Relaxed structures from a DFT study of a vacancy of S in free-standing monolayer PdS2 (pentagonal)

They can include metastable forms and reference structures, such as a clean host or a free molecule. Learned potentials proposed many of the starting structures, and made any amorphous part.

A slab (Pd24S47, charge +2), relaxed in r2SCAN+rVV10:
71
Lattice="16.2222 11.0517 0 -16.2222 11.0517 0 0 0 17" pbc="T T F"
S -1.782 1.933 7.497
S -6.559 6.724 7.587
S -8.122 9.518 7.612
S -13.569 9.554 7.571
S -2.735 15.052 7.645
S 4.274 17.785 7.647
S -2.661 9.473 7.665
S -6.531 12.28 7.661
S -1.108 12.279 7.702
S -1.134 17.853 7.658
S 9.67 6.783 7.835
S 13.401 9.619 7.802
S -11.944 12.311 7.753
S 4.275 12.274 7.848
S 8.077 14.982 7.774
S -8.132 15.065 7.768
S 2.671 15.06 7.768
S -1.018 6.675 7.879
S 4.262 6.757 7.949
S 2.687 9.515 7.897
S 2.682 4.041 7.969
S 8.069 9.509 7.966
S 9.696 12.23 8.041
S -2.662 3.77 8.223
Pd -11.402 8.903 8.241
Pd -5.973 8.876 8.24
Pd -8.695 6.13 8.297
Pd -3.262 6.08 8.256
Pd -3.265 11.645 8.3
Pd -14.052 11.696 8.333
Pd -8.68 11.666 8.305
Pd -5.97 14.424 8.346
Pd -0.592 14.461 8.327
Pd -0.639 19.976 8.282
Pd 4.813 14.449 8.442
Pd -3.264 17.219 8.354
Pd 2.121 17.237 8.361
Pd 4.842 3.374 8.491
Pd 7.539 6.14 8.506
Pd -0.554 8.891 8.451
Pd 2.115 11.687 8.467
Pd 4.827 8.909 8.579
Pd 10.226 8.895 8.596
Pd 7.513 11.662 8.591
Pd 12.823 11.723 8.644
Pd 10.199 14.431 8.561
Pd 2.136 6.174 8.673
Pd -0.505 3.419 8.8
S -5.453 5.581 8.937
S -3.821 8.247 8.902
S -9.25 8.295 8.89
S -5.421 11.028 8.929
S -3.815 13.805 8.94
S 1.516 19.448 8.872
S -10.823 11.028 8.959
S -9.204 13.795 9.038
S -5.387 16.566 9.021
S -0.038 16.638 8.967
S 5.38 16.623 8.997
S -0.05 11.079 9.06
S 6.951 13.848 9.132
S 1.537 13.859 9.057
S -3.808 19.353 9.109
S 1.645 2.71 9.202
S 5.412 5.509 9.183
S 6.969 8.274 9.242
S 1.576 8.357 9.244
S 5.351 11.079 9.199
S -0.013 5.607 9.401
S 10.741 11 9.391
S -3.987 2.781 9.503

A slab (Pd24S47, charge +2), relaxed in r2SCAN+rVV10:
71
Lattice="16.2222 11.0517 0 -16.2222 11.0517 0 0 0 17" pbc="T T F"
S -1.485 1.54 7.487
S -2.516 3.357 7.53
S -13.556 9.534 7.917
S -6.547 6.752 8.046
S 13.407 9.486 8.015
S -1.128 17.789 8.02
S 4.279 17.777 8.038
S -8.131 9.526 8.064
S -2.716 9.495 8.102
S 9.724 12.249 8.13
S -11.927 12.294 8.112
S -6.54 12.284 8.109
S -1.128 12.273 8.121
S -2.74 15.024 8.069
S 8.092 15.024 8.104
S 2.711 4.012 8.183
S -1.17 6.721 8.188
S 4.274 6.758 8.226
S 9.676 6.767 8.187
S 2.688 9.514 8.202
S 8.086 9.502 8.195
S 4.278 12.278 8.169
S -8.131 15.054 8.163
S 2.676 15.054 8.157
Pd -0.462 3.347 8.602
Pd -11.403 8.896 8.637
Pd -14.059 11.689 8.616
Pd -0.638 19.934 8.564
Pd -8.696 6.144 8.698
Pd -5.99 8.9 8.714
Pd 12.924 11.632 8.689
Pd -8.694 11.674 8.741
Pd -0.586 14.444 8.738
Pd 10.279 14.45 8.661
Pd -3.269 17.193 8.736
Pd 2.125 17.228 8.748
Pd 4.841 3.371 8.827
Pd 2.12 6.142 8.846
Pd 7.538 6.144 8.845
Pd -0.579 8.888 8.785
Pd 10.24 8.91 8.849
Pd -3.285 11.657 8.761
Pd 2.125 11.675 8.817
Pd 7.553 11.667 8.803
Pd -5.976 14.429 8.773
Pd 4.831 14.442 8.79
Pd -3.31 6.147 8.877
Pd 4.837 8.91 8.862
S -3.737 2.873 9.193
S 1.511 19.451 9.221
S -9.265 8.296 9.326
S 1.594 2.724 9.401
S -5.492 5.547 9.391
S -0.044 5.473 9.431
S -3.85 8.291 9.376
S -10.845 11.025 9.363
S -5.442 11.055 9.404
S -0.033 11.055 9.43
S -9.22 13.81 9.447
S -3.822 13.816 9.397
S 1.551 13.839 9.443
S 6.991 13.827 9.419
S -5.397 16.577 9.421
S -0.031 16.623 9.368
S 5.384 16.608 9.382
S -3.813 19.346 9.416
S 5.395 5.522 9.497
S 1.56 8.299 9.489
S 6.988 8.3 9.513
S 5.402 11.076 9.471
S 10.821 11.07 9.479

A slab (Pd24S47, charge +2, net moment 2 μB), relaxed in r2SCAN+rVV10:
71
Lattice="16.2222 11.0517 0 -16.2222 11.0517 0 0 0 17" pbc="T T F"
S -6.533 6.721 7.833
S -1.103 6.707 7.808
S 9.675 6.761 7.836
S -13.628 9.547 7.762
S -8.15 9.515 7.803
S -2.706 9.507 7.755
S 13.448 9.519 7.806
S -6.57 12.271 7.792
S -1.114 12.303 7.826
S -8.154 15.043 7.827
S -2.713 15.059 7.779
S 4.238 17.812 7.848
S -2.642 3.872 7.919
S 2.668 3.996 7.917
S 4.261 6.769 7.916
S 2.679 9.525 7.929
S 8.091 9.527 7.868
S -12.054 12.281 7.919
S 4.268 12.299 7.936
S 9.719 12.288 7.881
S 8.123 15.034 7.905
S -1.11 17.89 7.864
S 2.666 15.078 7.952
S -0.705 0.832 8.377
Pd -3.247 6.089 8.431
Pd -11.441 8.924 8.434
Pd -5.987 8.887 8.418
Pd -14.239 11.735 8.367
Pd -3.277 11.665 8.404
Pd -5.992 14.423 8.422
Pd -0.638 20.059 8.423
Pd 4.809 3.375 8.518
Pd -8.688 6.143 8.491
Pd 2.116 6.138 8.55
Pd 7.534 6.143 8.495
Pd -0.579 8.887 8.463
Pd 10.25 8.905 8.487
Pd -8.723 11.668 8.453
Pd 7.558 11.673 8.535
Pd 10.283 14.414 8.55
Pd -0.587 14.468 8.5
Pd -3.272 17.209 8.451
Pd -0.501 3.264 8.61
Pd 4.834 8.915 8.555
Pd 2.115 11.682 8.555
Pd 4.828 14.453 8.556
Pd 2.095 17.249 8.551
Pd 13.084 11.589 8.663
S -3.824 8.265 9.011
S -5.426 11.044 9.045
S -3.836 13.818 9.044
S -5.393 5.529 9.128
S -0.044 5.475 9.126
S 5.395 5.522 9.148
S -9.281 8.306 9.074
S -10.882 11.045 9.118
S -0.053 11.055 9.128
S 10.877 11.05 9.091
S -9.247 13.813 9.121
S -5.415 16.565 9.074
S 5.377 16.617 9.137
S -3.835 19.336 9.12
S 1.506 19.462 9.101
S -3.762 2.728 9.215
S 1.628 2.758 9.245
S 1.546 8.292 9.186
S 6.995 8.298 9.158
S 5.406 11.066 9.181
S 1.542 13.838 9.203
S 6.991 13.829 9.18
S -0.052 16.648 9.177

A slab (Pd24S47), relaxed in r2SCAN+rVV10:
71
Lattice="16.2222 11.0517 0 -16.2222 11.0517 0 0 0 17" pbc="T T F"
S -13.615 9.561 7.726
S -1.107 6.683 7.822
S 9.675 6.764 7.812
S -8.14 9.504 7.799
S -2.702 9.49 7.782
S 13.452 9.545 7.753
S -12.028 12.284 7.849
S -6.556 12.268 7.783
S -1.109 12.286 7.837
S -8.143 15.043 7.807
S -2.701 15.051 7.777
S 4.233 17.821 7.825
S -1.114 17.881 7.835
S -2.66 3.852 7.917
S 2.677 3.994 7.876
S -6.527 6.715 7.857
S 4.263 6.766 7.901
S 2.682 9.52 7.928
S 8.098 9.533 7.859
S 4.27 12.295 7.918
S 9.726 12.291 7.878
S 8.134 15.034 7.908
S 2.673 15.082 7.934
Pd -14.218 11.746 8.349
Pd -11.438 8.931 8.418
Pd -5.982 8.883 8.441
Pd -8.71 11.662 8.433
Pd -3.271 11.655 8.419
Pd -5.986 14.424 8.418
Pd -3.269 17.207 8.422
Pd -0.653 20.078 8.381
Pd 4.819 3.376 8.483
Pd -8.688 6.143 8.494
Pd -3.247 6.076 8.457
Pd 2.121 6.124 8.535
Pd 7.537 6.143 8.478
Pd -0.571 8.867 8.485
Pd 4.837 8.913 8.548
Pd 10.258 8.911 8.465
Pd 7.564 11.674 8.535
Pd -0.575 14.457 8.495
Pd 4.831 14.454 8.54
Pd 2.091 17.258 8.528
Pd -0.509 3.251 8.599
Pd 13.073 11.6 8.641
Pd 2.121 11.676 8.558
Pd 10.285 14.411 8.575
S -0.5 0.494 8.7
S -3.833 13.813 9.045
S -0.035 5.435 9.127
S 5.401 5.52 9.146
S -9.285 8.305 9.08
S -3.824 8.253 9.051
S 6.997 8.294 9.15
S -5.422 11.043 9.058
S -0.041 11.039 9.14
S -10.872 11.057 9.091
S 10.888 11.053 9.103
S -9.247 13.807 9.097
S -5.413 16.572 9.063
S 5.372 16.622 9.13
S -3.825 19.342 9.065
S 1.495 19.48 9.067
S 1.626 2.753 9.202
S -5.39 5.522 9.169
S 1.556 8.277 9.197
S 5.411 11.067 9.184
S 1.554 13.84 9.201
S 6.989 13.829 9.182
S -0.05 16.64 9.153
S -3.76 2.73 9.274

A slab (Pd24S47, charge +1, net moment 1 μB), relaxed in HSE06:
71
Lattice="16.2796 11.0471 0 -16.2796 11.0471 0 0 0 17" pbc="T T F"
S -1.142 6.727 7.825
S 9.705 6.747 7.806
S 4.281 6.758 7.843
S -13.656 9.546 7.789
S -8.171 9.512 7.842
S -2.729 9.501 7.811
S 2.704 9.526 7.841
S 8.129 9.513 7.805
S 13.515 9.486 7.777
S -6.598 12.259 7.846
S -1.143 12.284 7.829
S 4.286 12.287 7.843
S 9.74 12.29 7.823
S -8.172 15.023 7.832
S -2.735 15.03 7.8
S -1.12 17.828 7.837
S 4.269 17.795 7.824
S -2.663 3.904 7.922
S 2.698 3.996 7.89
S -6.56 6.728 7.857
S -12.082 12.262 7.933
S 8.16 15.034 7.87
S 2.691 15.064 7.882
Pd -11.474 8.909 8.439
Pd 10.281 8.897 8.428
Pd -14.245 11.723 8.438
Pd -3.298 11.659 8.444
Pd -6.016 14.416 8.444
Pd -3.287 17.19 8.434
Pd -0.624 19.97 8.393
S -0.866 1.011 8.46
Pd 4.832 3.376 8.501
Pd -8.719 6.139 8.475
Pd -3.276 6.101 8.468
Pd 2.137 6.15 8.484
Pd 7.561 6.138 8.45
Pd -6.013 8.887 8.465
Pd -0.58 8.894 8.452
Pd 4.857 8.911 8.463
Pd -8.753 11.664 8.481
Pd 2.134 11.676 8.473
Pd 7.583 11.665 8.454
Pd -0.589 14.443 8.461
Pd 4.85 14.438 8.48
Pd 10.309 14.413 8.518
Pd 2.124 17.221 8.506
Pd -0.518 3.311 8.62
Pd 13.101 11.605 8.568
S 10.893 11.048 9.025
S -5.432 16.571 9.048
S -5.425 5.526 9.134
S -0.014 5.516 9.083
S 5.416 5.533 9.09
S -9.324 8.293 9.077
S -3.855 8.267 9.059
S 1.572 8.308 9.098
S 7.01 8.299 9.078
S -10.909 11.034 9.131
S -5.446 11.043 9.088
S -0.021 11.054 9.081
S 5.43 11.064 9.085
S -9.288 13.818 9.115
S -3.862 13.814 9.066
S 1.556 13.828 9.118
S 7.005 13.813 9.101
S -0.023 16.61 9.118
S 5.407 16.594 9.097
S -3.864 19.329 9.067
S 1.514 19.411 9.076
S -3.806 2.725 9.181
S 1.646 2.798 9.223

A slab (Pd24S47), relaxed in HSE06:
71
Lattice="16.2796 11.0471 0 -16.2796 11.0471 0 0 0 17" pbc="T T F"
S -1.127 6.688 7.83
S 9.706 6.758 7.843
S -8.166 9.505 7.834
S -2.712 9.491 7.816
S 13.509 9.53 7.782
S -13.653 9.557 7.766
S -6.589 12.265 7.826
S -8.165 15.036 7.84
S -2.71 15.042 7.826
S 4.243 17.815 7.849
S -2.676 3.878 7.911
S 2.694 3.993 7.873
S -6.561 6.72 7.876
S 4.274 6.763 7.9
S 2.701 9.517 7.92
S 8.137 9.526 7.865
S -12.076 12.281 7.87
S -1.128 12.281 7.864
S 4.282 12.292 7.918
S 9.762 12.287 7.879
S 8.168 15.032 7.914
S 2.692 15.074 7.944
S -1.132 17.86 7.868
Pd -11.48 8.93 8.434
Pd -14.274 11.743 8.365
Pd -3.287 11.653 8.442
Pd -6.01 14.42 8.444
Pd -3.285 17.198 8.447
Pd -0.655 20.062 8.4
Pd 4.834 3.38 8.482
Pd -8.721 6.144 8.497
Pd -3.266 6.086 8.459
Pd 2.13 6.124 8.512
Pd 7.563 6.144 8.481
Pd -6.007 8.885 8.457
Pd -0.573 8.868 8.481
Pd 4.856 8.912 8.527
Pd 10.295 8.907 8.466
Pd -8.745 11.661 8.453
Pd 2.132 11.671 8.544
Pd 7.596 11.67 8.517
Pd -0.578 14.448 8.507
Pd 4.85 14.449 8.533
Pd 2.1 17.246 8.529
Pd -0.521 3.263 8.566
Pd 13.129 11.6 8.621
Pd 10.32 14.41 8.562
S -0.457 0.433 8.721
S -0.027 5.44 9.088
S 5.421 5.525 9.122
S -9.326 8.303 9.078
S -3.849 8.256 9.051
S 7.014 8.298 9.122
S -5.44 11.043 9.065
S -0.027 11.035 9.121
S -10.91 11.06 9.088
S 5.44 11.066 9.145
S 10.942 11.054 9.071
S -9.293 13.809 9.094
S -3.857 13.81 9.06
S -5.432 16.569 9.073
S -0.041 16.627 9.147
S 5.397 16.615 9.116
S -3.849 19.339 9.064
S 1.497 19.457 9.065
S -3.784 2.738 9.234
S 1.613 2.769 9.168
S -5.41 5.525 9.15
S 1.562 8.279 9.156
S 1.559 13.832 9.177
S 7.011 13.823 9.151

A slab (Pd24S47, charge +2), relaxed in HSE06:
71
Lattice="16.2796 11.0471 0 -16.2796 11.0471 0 0 0 17" pbc="T T F"
S -1.114 6.707 7.83
S -13.671 9.543 7.783
S -8.183 9.513 7.809
S -2.712 9.513 7.784
S -6.609 12.278 7.821
S -2.725 15.059 7.82
S 4.259 17.788 7.848
S 2.688 4.002 7.925
S -6.572 6.732 7.853
S 4.272 6.766 7.939
S 9.7 6.765 7.898
S 2.696 9.519 7.948
S 8.117 9.51 7.908
S 13.488 9.509 7.869
S -1.125 12.295 7.85
S 9.746 12.297 7.935
S -8.185 15.037 7.86
S 8.151 15.017 7.934
S -1.124 17.883 7.897
S -2.646 3.904 7.956
S -12.108 12.273 7.952
S 4.283 12.285 7.953
S 2.685 15.062 7.954
S -0.731 0.85 8.401
Pd -3.263 6.101 8.443
Pd -11.483 8.912 8.424
Pd -6.016 8.892 8.424
Pd -14.296 11.732 8.372
Pd -3.292 11.666 8.418
Pd -6.021 14.423 8.448
Pd -0.642 20.052 8.447
Pd 4.824 3.376 8.526
Pd -8.725 6.14 8.492
Pd 7.553 6.142 8.526
Pd -0.58 8.887 8.47
Pd 10.278 8.902 8.53
Pd -8.761 11.665 8.46
Pd -0.59 14.462 8.502
Pd -3.289 17.203 8.483
Pd 2.109 17.232 8.535
Pd -0.5 3.262 8.581
Pd 2.122 6.14 8.557
Pd 4.851 8.911 8.573
Pd 2.124 11.675 8.561
Pd 7.58 11.665 8.554
Pd 4.845 14.443 8.561
Pd 10.317 14.419 8.575
Pd 13.138 11.588 8.691
S -3.847 8.273 8.995
S -5.449 11.049 9.029
S -3.86 13.816 9.043
S -5.42 5.548 9.113
S -0.039 5.473 9.121
S -9.325 8.305 9.065
S -10.925 11.031 9.109
S -0.043 11.052 9.127
S 10.927 11.051 9.072
S -9.292 13.81 9.131
S -5.434 16.561 9.096
S 5.398 16.607 9.13
S 1.511 19.429 9.071
S -3.776 2.741 9.19
S 1.633 2.765 9.217
S 5.407 5.519 9.151
S 1.551 8.293 9.18
S 7.008 8.296 9.187
S 5.423 11.063 9.191
S 1.546 13.833 9.185
S 7.004 13.82 9.195
S -0.036 16.639 9.166
S -3.862 19.326 9.152

A slab (Pd24S47, charge -1, net moment 1 μB), relaxed in r2SCAN+rVV10:
71
Lattice="16.2222 11.0517 0 -16.2222 11.0517 0 0 0 17" pbc="T T F"
S 13.558 9.585 7.733
S -1.124 17.789 7.746
S -1.111 6.745 7.841
S 9.672 6.749 7.769
S -13.634 9.542 7.814
S -8.154 9.514 7.841
S -2.731 9.507 7.802
S 8.111 9.534 7.801
S -6.583 12.269 7.827
S -1.139 12.269 7.797
S 4.276 12.289 7.832
S 9.733 12.284 7.83
S -8.162 15.035 7.83
S -2.724 15.022 7.756
S 8.131 15.044 7.847
S 2.676 15.058 7.838
S 4.235 17.829 7.811
S -2.665 3.927 7.902
S -6.528 6.737 7.859
S 4.26 6.758 7.87
S 2.684 9.521 7.851
S 2.646 4 7.966
S -12.089 12.288 7.955
S -0.758 1.062 8.27
Pd 10.273 8.902 8.391
Pd -14.278 11.728 8.419
Pd -3.295 11.661 8.437
Pd -6.005 14.426 8.441
Pd -0.581 14.424 8.446
Pd -3.273 17.179 8.366
Pd -0.572 19.941 8.364
Pd 4.79 3.381 8.545
Pd -8.689 6.143 8.472
Pd -3.257 6.117 8.476
Pd 7.532 6.147 8.459
Pd -11.439 8.936 8.454
Pd -5.994 8.899 8.479
Pd -0.585 8.911 8.47
Pd 4.84 8.914 8.482
Pd -8.738 11.668 8.482
Pd 2.126 11.677 8.478
Pd 7.568 11.677 8.47
Pd 4.835 14.443 8.463
Pd 10.282 14.412 8.517
Pd 2.1 17.215 8.484
Pd -0.534 3.385 8.622
Pd 2.115 6.162 8.559
Pd 13.092 11.631 8.597
S -5.424 16.584 9.049
S -3.791 19.35 8.969
S -5.395 5.516 9.148
S 5.393 5.541 9.145
S -9.284 8.291 9.108
S -3.837 8.281 9.095
S 7 8.307 9.094
S 10.895 11.034 9.055
S -5.44 11.054 9.104
S -0.033 11.065 9.107
S 5.411 11.067 9.108
S -9.267 13.815 9.137
S -3.848 13.819 9.06
S 1.565 13.829 9.12
S 6.99 13.828 9.113
S -0.057 16.586 9.079
S 5.372 16.602 9.088
S 1.536 19.398 9.137
S -3.777 2.748 9.212
S -0.038 5.566 9.202
S 1.557 8.321 9.154
S -10.896 11.055 9.162
S 1.554 2.76 9.267

A slab (Pd24S47, charge -1, net moment 1 μB), relaxed in r2SCAN+rVV10:
71
Lattice="16.2222 11.0517 0 -16.2222 11.0517 0 0 0 17" pbc="T T F"
S 13.43 9.535 7.705
S -13.624 9.568 7.743
S -6.532 6.71 7.835
S -1.089 6.704 7.788
S 9.656 6.767 7.828
S -8.146 9.504 7.785
S -2.704 9.501 7.755
S -6.556 12.274 7.769
S -1.106 12.301 7.846
S -8.155 15.05 7.836
S -2.699 15.062 7.79
S -2.641 3.848 7.872
S 8.076 9.536 7.91
S -12.026 12.299 7.887
S 9.703 12.272 7.912
S 8.123 15.03 7.92
S 4.214 17.829 7.854
S -1.12 17.902 7.889
S 2.669 3.987 7.984
S 4.262 6.766 7.974
S 2.68 9.525 7.977
S 4.262 12.3 7.976
S 2.665 15.09 7.977
S -0.603 0.655 8.298
Pd -3.232 6.072 8.402
Pd -11.444 8.939 8.426
Pd -5.984 8.88 8.414
Pd -8.705 11.657 8.432
Pd -3.27 11.658 8.404
Pd -14.249 11.754 8.353
Pd -5.99 14.426 8.418
Pd -3.278 17.211 8.435
Pd -0.666 20.128 8.372
Pd -8.691 6.145 8.495
Pd 7.529 6.146 8.523
Pd -0.585 8.882 8.478
Pd 10.238 8.912 8.488
Pd -0.576 14.465 8.523
Pd -0.5 3.221 8.592
Pd 4.822 3.379 8.552
Pd 2.113 6.131 8.589
Pd 4.829 8.918 8.614
Pd 13.09 11.589 8.614
Pd 2.11 11.686 8.602
Pd 7.545 11.685 8.586
Pd 10.286 14.403 8.557
Pd 4.824 14.463 8.58
Pd 2.073 17.274 8.572
S -3.824 8.251 9.011
S -5.42 11.039 9.031
S -3.838 13.815 9.041
S -3.828 19.355 9.046
S -0.051 5.442 9.111
S -5.369 5.513 9.12
S -9.284 8.31 9.072
S 10.871 11.048 9.134
S -10.864 11.062 9.097
S -9.237 13.802 9.127
S -5.422 16.574 9.065
S 1.481 19.502 9.087
S -3.749 2.727 9.222
S 5.401 5.523 9.218
S 1.532 8.283 9.224
S 6.991 8.295 9.206
S -0.056 11.046 9.158
S 5.394 11.075 9.25
S 1.545 13.847 9.239
S 6.986 13.843 9.215
S -0.066 16.646 9.204
S 5.369 16.635 9.15
S 1.609 2.741 9.295

A slab (Pd24S47, charge -1, net moment 1 μB), relaxed in r2SCAN+rVV10:
71
Lattice="16.2222 11.0517 0 -16.2222 11.0517 0 0 0 17" pbc="T T F"
S -2.633 3.996 7.615
S -1.083 6.764 7.687
S -2.726 9.537 7.711
S -1.135 12.305 7.735
S -6.525 6.727 7.776
S -13.561 9.516 7.846
S -8.129 9.513 7.794
S 2.688 9.506 7.789
S -6.548 12.303 7.813
S 4.281 12.267 7.806
S 2.7 15.044 7.768
S 8.133 14.998 7.847
S -2.725 15.107 7.792
S 4.283 17.809 7.8
S -1.119 17.862 7.785
S 4.276 6.726 7.875
S 9.683 6.785 7.853
S 8.078 9.49 7.871
S 9.704 12.159 7.932
S -11.999 12.282 7.878
S -8.131 15.058 7.859
S 2.638 3.947 7.962
S 13.596 9.765 7.957
Pd -3.237 6.126 8.29
Pd -8.66 6.116 8.445
Pd -5.97 8.893 8.406
Pd -0.581 8.917 8.368
Pd -3.276 11.687 8.385
Pd 2.121 11.669 8.41
Pd 10.297 14.34 8.373
Pd 4.842 14.424 8.439
Pd -0.576 14.454 8.399
Pd 2.138 17.191 8.44
Pd -0.621 3.352 8.497
Pd 4.808 3.366 8.548
Pd 2.114 6.132 8.496
Pd 7.533 6.144 8.525
Pd -11.391 8.903 8.458
Pd 4.819 8.89 8.491
Pd -14.16 11.665 8.523
Pd -8.692 11.664 8.457
Pd 7.506 11.653 8.495
Pd -5.972 14.456 8.474
Pd -3.258 17.276 8.45
Pd -0.541 19.963 8.541
Pd 10.235 8.94 8.559
S -3.695 2.577 8.661
Pd 14.247 12.073 8.73
S -5.344 5.455 8.967
S -0.05 5.532 9.034
S -3.811 8.276 8.988
S -0.037 11.07 9.029
S 1.568 13.823 9.042
S -9.233 8.276 9.077
S 1.547 8.303 9.072
S -10.839 11.047 9.117
S -5.41 11.049 9.053
S 5.352 11.049 9.136
S -9.245 13.807 9.129
S -3.816 13.843 9.068
S 6.982 13.805 9.125
S -5.399 16.624 9.115
S -0.021 16.595 9.055
S 5.403 16.574 9.078
S 1.592 19.327 9.145
S -3.78 19.478 9.111
S 1.482 2.713 9.233
S 5.387 5.52 9.18
S 6.961 8.292 9.176
S 16.18 11.028 9.335
S 10.64 11.054 9.385

A slab (Pd24S47, charge -1, net moment 3 μB), relaxed in r2SCAN+rVV10:
71
Lattice="16.2222 11.0517 0 -16.2222 11.0517 0 0 0 17" pbc="T T F"
S 9.669 6.756 7.718
S 13.515 9.598 7.687
S -6.54 12.272 7.749
S -13.607 9.547 7.836
S -8.134 9.504 7.784
S -2.719 9.496 7.826
S 8.077 9.537 7.789
S -11.992 12.314 7.807
S -1.124 12.263 7.816
S 9.695 12.295 7.836
S -8.146 15.049 7.752
S -2.712 15.024 7.751
S -1.124 17.796 7.776
S -6.528 6.734 7.853
S -1.114 6.731 7.885
S 4.262 6.759 7.878
S 2.676 9.523 7.882
S 4.267 12.293 7.876
S 8.109 15.043 7.867
S 2.672 15.058 7.888
S 4.228 17.824 7.853
S -2.672 3.925 7.956
S 2.642 3.995 7.968
Pd -3.277 17.184 8.346
Pd -0.596 19.992 8.329
Pd 7.537 6.149 8.421
Pd -11.424 8.939 8.433
Pd 10.241 8.904 8.365
Pd -14.226 11.734 8.359
Pd -8.695 11.665 8.399
Pd -3.283 11.657 8.435
Pd -5.992 14.431 8.38
S -0.881 1.033 8.544
Pd 4.823 3.389 8.483
Pd -8.689 6.148 8.483
Pd -3.259 6.112 8.521
Pd -5.985 8.899 8.456
Pd -0.579 8.899 8.51
Pd 4.832 8.912 8.502
Pd 2.12 11.676 8.521
Pd 7.543 11.681 8.485
Pd -0.575 14.422 8.469
Pd 4.829 14.446 8.509
Pd 10.259 14.421 8.532
Pd 2.087 17.221 8.526
Pd 2.129 6.155 8.571
Pd 13.035 11.65 8.602
Pd -0.544 3.328 8.703
S -3.815 19.358 8.929
S -10.856 11.088 9.045
S -3.849 13.822 9.04
S -5.432 16.591 9.003
S 5.409 5.536 9.134
S -9.263 8.311 9.081
S -3.84 8.284 9.118
S 6.997 8.299 9.091
S 10.829 11.032 9.057
S -5.438 11.063 9.064
S -0.037 11.057 9.141
S 5.397 11.063 9.146
S -9.237 13.821 9.056
S 6.983 13.829 9.149
S -0.072 16.587 9.112
S 5.377 16.609 9.125
S 1.512 19.41 9.107
S -3.817 2.749 9.235
S -5.413 5.525 9.163
S -0.016 5.531 9.208
S 1.566 8.313 9.188
S 1.56 13.826 9.165
S 1.602 2.756 9.313

A slab (Pd24S47, charge -1, net moment 1 μB), relaxed in HSE06:
71
Lattice="16.2796 11.0471 0 -16.2796 11.0471 0 0 0 17" pbc="T T F"
S 9.703 6.74 7.823
S 8.15 9.529 7.832
S 13.606 9.573 7.761
S -1.162 12.261 7.849
S 4.29 12.286 7.85
S -2.73 15.008 7.838
S -1.144 17.733 7.766
S -2.678 3.941 7.92
S -6.561 6.736 7.917
S -1.133 6.752 7.855
S 4.276 6.755 7.873
S -13.663 9.531 7.867
S -8.182 9.512 7.914
S -2.745 9.509 7.856
S 2.704 9.52 7.85
S -6.619 12.262 7.911
S 9.768 12.278 7.868
S -8.181 15.025 7.891
S 8.167 15.041 7.895
S 2.697 15.051 7.871
S 4.248 17.819 7.861
S 2.668 3.998 7.969
S -12.147 12.278 8.006
S -0.758 1.093 8.267
Pd 10.313 8.897 8.41
Pd -14.351 11.733 8.436
Pd -3.289 17.166 8.406
Pd -0.576 19.915 8.399
Pd -8.721 6.14 8.516
Pd -3.272 6.12 8.496
Pd 7.557 6.144 8.482
Pd 2.125 6.165 8.534
Pd -11.483 8.93 8.498
Pd -6.021 8.895 8.529
Pd -0.589 8.911 8.474
Pd 4.859 8.911 8.472
Pd -8.778 11.664 8.538
Pd -3.312 11.656 8.492
Pd 2.138 11.672 8.476
Pd 7.599 11.672 8.484
Pd -6.029 14.419 8.503
Pd -0.579 14.408 8.483
Pd 4.853 14.437 8.481
Pd 10.321 14.409 8.541
Pd 2.111 17.204 8.51
Pd -0.535 3.394 8.605
Pd 4.802 3.383 8.564
Pd 13.153 11.635 8.591
S 10.952 11.031 9.048
S -3.809 19.349 8.971
S 5.411 5.544 9.132
S -9.329 8.286 9.142
S -3.86 8.279 9.115
S 1.561 8.319 9.115
S 7.014 8.308 9.087
S -5.458 11.048 9.147
S -0.017 11.057 9.102
S 5.437 11.063 9.09
S -3.871 13.812 9.111
S 1.572 13.817 9.116
S 7.009 13.82 9.119
S -5.442 16.582 9.084
S -0.05 16.567 9.088
S 5.395 16.593 9.106
S -3.794 2.754 9.203
S 1.551 2.778 9.239
S -5.407 5.516 9.163
S -0.025 5.58 9.168
S -10.945 11.052 9.188
S -9.316 13.816 9.16
S 1.546 19.375 9.161

A slab (Pd24S47, charge -1, net moment 1 μB), relaxed in HSE06:
71
Lattice="16.2796 11.0471 0 -16.2796 11.0471 0 0 0 17" pbc="T T F"
S -13.602 9.485 7.655
S -11.921 12.328 7.657
S -8.128 9.49 7.771
S -6.528 12.285 7.778
S 2.684 3.97 7.943
S -6.551 6.706 7.897
S -1.11 6.686 7.93
S 9.699 6.777 7.942
S -2.697 9.493 7.869
S 13.468 9.554 7.929
S -1.102 12.304 7.95
S -8.138 15.062 7.856
S -2.697 15.079 7.887
S 4.248 17.791 7.884
S -2.7 3.874 8.007
S 4.282 6.758 8.019
S 8.134 15.012 8
S 2.688 15.061 8.038
S -1.143 17.939 7.987
S 2.69 9.514 8.071
S 8.1 9.526 8.056
S 4.269 12.279 8.087
S 9.69 12.253 8.068
Pd -14.11 11.671 8.241
S -1.018 0.845 8.278
Pd -11.441 8.917 8.36
Pd -5.988 8.882 8.446
Pd -8.684 11.654 8.371
Pd 4.872 3.376 8.467
Pd -8.715 6.143 8.529
Pd -3.258 6.081 8.537
Pd -3.265 11.663 8.477
Pd -5.986 14.432 8.46
Pd -0.643 20.136 8.465
Pd -0.542 3.215 8.61
Pd 2.136 6.102 8.608
Pd 7.563 6.138 8.58
Pd -0.578 8.867 8.575
Pd -0.578 14.481 8.591
Pd -3.29 17.228 8.553
Pd 2.094 17.252 8.582
Pd 4.836 8.899 8.693
Pd 10.251 8.907 8.652
Pd 12.983 11.61 8.739
Pd 2.116 11.672 8.685
Pd 7.539 11.673 8.701
Pd 4.839 14.447 8.657
Pd 10.284 14.402 8.652
S -10.855 11.079 8.92
S -9.293 8.323 9.043
S -5.425 11.047 9.042
S 1.551 19.484 9.035
S -3.849 8.265 9.099
S -9.26 13.787 9.059
S -3.844 13.819 9.095
S -5.433 16.568 9.145
S 1.598 2.661 9.164
S -0.006 5.408 9.162
S -5.412 5.521 9.189
S 5.425 5.499 9.221
S -0.044 11.04 9.228
S 5.407 16.628 9.176
S -0.039 16.675 9.231
S -3.866 19.347 9.22
S -3.837 2.746 9.326
S 1.541 8.252 9.273
S 6.987 8.268 9.291
S 10.805 11.043 9.338
S 5.395 11.055 9.345
S 1.547 13.846 9.286
S 6.99 13.842 9.291
